Relaxed structures from a DFT study of Mn at the coincidence interface of Rh(111) with β-Si3N4(0001)

They can include metastable forms and reference structures, such as a clean host or a free molecule. Learned potentials proposed many of the starting structures, and made any amorphous part.

A slab (MnN96Rh125Si72, net moment 0.6 μB), relaxed in r2SCAN with the first 67 atoms held:
294
Lattice="13.4368 0 0 -6.7184 11.6366 0 0 0 34" pbc="T T F"
N 11.208 1.063 15.329
N 2.041 1.396 15.323
N 6.912 1.42 15.329
N 4.489 4.951 15.323
N 0.187 5.293 15.323
N 8.804 5.268 15.328
N -2.246 8.872 15.328
N 6.876 9.137 15.328
N 2.033 9.157 15.329
Si 5.164 1.599 15.392
Si -1.199 2.487 15.392
Si 9.484 3.669 15.429
Si -1.53 5.523 15.445
Si 5.546 6.323 15.445
Si 2.751 7.554 15.392
Si 5.152 9.348 15.429
Si -1.201 10.26 15.429
Si -4.018 11.432 15.445
N -2.229 3.907 15.501
N 4.496 7.736 15.501
N -2.269 11.634 15.501
N 2.239 3.88 16.629
N 8.957 0.001 16.717
Si 1.521 2.249 16.732
N -0.155 2.424 16.71
N 4.697 2.535 16.71
Si 4.01 4.074 16.732
Si 1.185 5.317 16.732
N 2.175 6.682 16.71
N -4.48 7.759 16.713
Si 10.708 0.245 16.761
Si 7.87 1.396 16.761
N 9.006 2.753 16.848
Si 8.342 6.039 16.802
N 6.59 6.101 16.846
N -1.86 6.539 16.846
Si -2.683 8.087 16.802
Si 7.775 9.151 16.802
Si 1.574 9.999 16.761
N 4.597 10.22 16.848
N -0.169 10.304 16.848
N -4.733 10.638 16.846
Rh 6.217 4.757 18.527
Rh -0.51 6.887 18.527
Rh -5.709 11.633 18.527
Rh 10.272 2.327 18.563
Rh 8.904 4.658 18.646
Rh -1.767 9.263 18.646
Rh 3.595 9.336 18.563
Rh 6.298 9.356 18.646
Rh -0.433 11.614 18.563
Rh -0.466 2.344 18.696
Rh 4.921 2.306 18.696
Rh 2.261 6.99 18.696
Rh 3.647 0.03 18.823
Rh 8.957 0.001 18.842
Rh 11.728 0.05 18.779
Rh 7.529 2.376 18.779
Rh -1.799 4.586 18.823
Rh -3.114 6.835 18.813
Rh 4.869 7.025 18.823
Rh 7.474 7.038 18.813
Rh 0.896 9.214 18.779
Rh -4.362 9.404 18.813
Rh 2.267 2.317 18.878
Rh 0.871 4.637 18.878
Rh 3.578 4.686 18.878
N 4.479 -0.001 6.501
N -2.242 3.881 6.501
N 4.48 7.76 6.501
N 11.189 1.04 6.701
N 2.023 1.425 6.703
N 6.942 1.415 6.701
N 4.473 4.921 6.703
N 0.221 5.295 6.703
N 8.74 5.308 6.708
N -2.248 8.796 6.708
N 2.022 9.186 6.701
N 6.943 9.173 6.707
Si 5.361 1.446 6.943
Si 12.007 2.394 6.943
Si 2.787 7.801 6.943
Si 2.787 0.04 6.951
Si 9.504 3.922 6.951
Si -1.36 5.326 6.951
Si 5.29 6.274 6.952
Si 5.362 9.204 6.95
Si -1.43 10.151 6.951
N 8.957 0.001 8.094
Si 10.698 0.184 8.064
Si 7.929 1.417 8.064
Si 1.528 2.28 8.065
N 2.239 3.88 8.096
Si 3.98 4.064 8.065
Si 1.209 5.296 8.064
Si 8.245 6.16 8.071
N -4.479 7.759 8.103
Si -2.739 7.942 8.071
Si 7.929 9.175 8.071
Si 1.527 10.039 8.064
N 4.666 2.42 8.159
N -0.239 2.509 8.159
N 9.008 2.833 8.166
N -2.054 6.299 8.169
N 6.48 6.389 8.169
N 2.29 6.712 8.159
N 4.666 10.178 8.166
N -0.239 10.266 8.166
N -4.428 10.59 8.169
N 4.478 0.001 9.573
N 11.226 0.994 9.583
N 1.965 1.417 9.584
N 6.963 1.469 9.583
Si 5.214 1.614 9.627
Si -1.211 2.437 9.627
Si 9.432 3.711 9.636
N -2.24 3.881 9.572
N 4.509 4.874 9.584
N 0.243 5.349 9.584
N 8.683 5.298 9.59
Si -1.506 5.494 9.639
Si 5.509 6.316 9.639
Si 2.714 7.59 9.627
N 4.479 7.759 9.573
N -2.211 8.753 9.59
N 1.965 9.177 9.583
N 6.963 9.227 9.59
Si 5.214 9.372 9.636
Si -1.211 10.194 9.636
Si -4.005 11.467 9.639
N 8.957 0.001 11.034
Si 10.702 0.186 11.024
Si 7.925 1.42 11.024
Si 1.527 2.274 11.025
N 2.239 3.88 11.037
Si 3.985 4.067 11.025
Si 1.204 5.3 11.025
Si 8.246 6.154 11.033
N -4.48 7.759 11.044
Si -2.734 7.946 11.033
Si 7.923 9.177 11.033
Si 1.526 10.035 11.024
N -0.227 2.454 11.05
N 4.707 2.458 11.05
N 8.956 2.85 11.063
N -2.012 6.338 11.067
N 6.494 6.332 11.067
N 2.237 6.729 11.05
N -0.227 10.212 11.063
N 4.707 10.215 11.063
N -4.483 10.606 11.067
N 4.475 -0.001 12.518
N 11.214 1.024 12.472
N 1.995 1.409 12.472
N 6.943 1.444 12.472
Si 5.189 1.607 12.495
Si -1.205 2.461 12.495
Si 9.451 3.693 12.513
N -2.24 3.884 12.518
N 4.501 4.905 12.472
N 0.22 5.327 12.472
N 8.72 5.291 12.48
Si -1.53 5.494 12.52
Si 5.521 6.338 12.521
Si 2.732 7.572 12.495
N 4.481 7.757 12.518
N -2.224 8.787 12.48
N 1.996 9.172 12.472
N 6.939 9.199 12.48
Si 5.189 9.364 12.512
Si -1.205 10.22 12.513
Si -3.993 11.446 12.521
N 8.957 0.001 13.94
Si 10.706 0.185 13.911
Si 7.924 1.424 13.911
Si 1.523 2.269 13.908
N -0.227 2.453 13.924
N 4.707 2.458 13.924
N 2.239 3.88 13.927
Si 3.992 4.066 13.908
Si 1.202 5.305 13.908
Si 8.258 6.146 13.924
N 2.236 6.729 13.924
N -4.48 7.759 13.948
Si -2.733 7.96 13.924
Si 7.91 9.171 13.924
Si 1.524 10.032 13.911
N 8.962 2.843 13.956
N 6.509 6.319 13.964
N -2.008 6.358 13.964
N -0.225 10.221 13.956
N 4.698 10.213 13.956
N -4.502 10.6 13.964
Rh 11.618 1.547 20.85
Rh 0.89 1.524 20.922
Rh 6.285 1.527 20.85
Rh 4.947 3.884 20.922
Rh 0.875 6.216 20.922
Rh 8.924 6.184 20.914
Rh -3.103 8.508 20.912
Rh 2.247 8.556 20.85
Rh 4.915 8.555 20.945
Rh 7.618 8.568 20.912
Rh 3.631 1.54 20.979
Rh 8.951 1.556 20.958
Rh -0.48 3.837 20.98
Rh 2.237 3.872 21.031
Rh 7.598 3.89 20.963
Rh 10.286 3.852 20.952
Rh -1.786 6.183 20.963
Rh 3.563 6.249 20.981
Rh 6.251 6.204 20.964
Rh -0.455 8.507 20.963
Rh 0.888 10.849 20.959
Rh -4.467 10.873 20.964
Rh -1.767 10.855 20.953
Rh 3.592 10.859 20.96
Rh 6.292 10.864 20.967
Rh -0.441 0.766 23.127
Rh 2.243 0.773 23.149
Rh 4.942 0.772 23.139
Rh 7.617 0.774 23.129
Rh 10.303 0.762 23.122
Rh 6.266 3.106 23.134
Rh 8.948 3.104 23.144
Rh 11.637 3.08 23.144
Rh -0.448 5.421 23.149
Rh 4.921 5.429 23.147
Rh 7.589 5.438 23.145
Rh 10.286 5.417 23.131
Rh 0.896 7.75 23.127
Rh 3.576 7.768 23.144
Rh 6.266 7.769 23.131
Rh 8.952 7.756 23.086
Rh -3.123 10.073 23.131
Rh -0.449 10.066 23.144
Rh 2.235 10.078 23.129
Rh 4.938 10.084 23.147
Rh 0.885 3.099 23.166
Rh 3.584 3.092 23.166
Rh 2.249 5.437 23.158
Rh -1.791 7.733 23.15
Rh -5.808 10.089 23.154
Rh 0.89 0 25.326
Rh 11.642 0.005 25.334
Rh -0.462 2.32 25.309
Rh 2.239 2.322 25.338
Rh 4.933 2.316 25.31
Rh 7.612 2.317 25.323
Rh 10.297 2.32 25.303
Rh -1.798 4.644 25.337
Rh 0.892 4.649 25.334
Rh 3.577 4.65 25.338
Rh 6.269 4.643 25.325
Rh 8.956 4.651 25.315
Rh -3.144 6.969 25.295
Rh -0.442 6.974 25.32
Rh 2.235 6.983 25.319
Rh 4.925 6.982 25.326
Rh 7.619 6.982 25.306
Rh -4.471 9.297 25.302
Rh -1.79 9.297 25.319
Rh 0.898 9.302 25.326
Rh 3.582 9.31 25.308
Rh 6.272 9.306 25.323
Rh -3.13 11.627 25.323
Rh -0.444 11.627 25.303
Rh 2.239 11.631 25.314
Rh 0.895 1.54 27.478
Rh 3.59 1.541 27.477
Rh 6.267 1.541 27.469
Rh 8.953 1.537 27.473
Rh 11.64 1.548 27.483
Rh -0.4 3.842 27.503
Rh 10.243 3.843 27.498
Rh 2.246 3.878 27.495
Rh 4.926 3.875 27.475
Rh 7.603 3.879 27.48
Rh 0.898 6.206 27.486
Rh 3.589 6.208 27.482
Rh 6.266 6.202 27.462
Rh 8.953 6.207 27.472
Rh -1.797 6.26 27.479
Rh -3.144 8.532 27.464
Rh -0.445 8.532 27.482
Rh 2.244 8.535 27.474
Rh 4.926 8.532 27.478
Rh 7.614 8.531 27.465
Rh -4.482 10.857 27.463
Rh -1.791 10.858 27.473
Rh 0.898 10.856 27.473
Rh 3.578 10.857 27.474
Rh 6.273 10.854 27.481
Mn -1.801 4.652 29.412
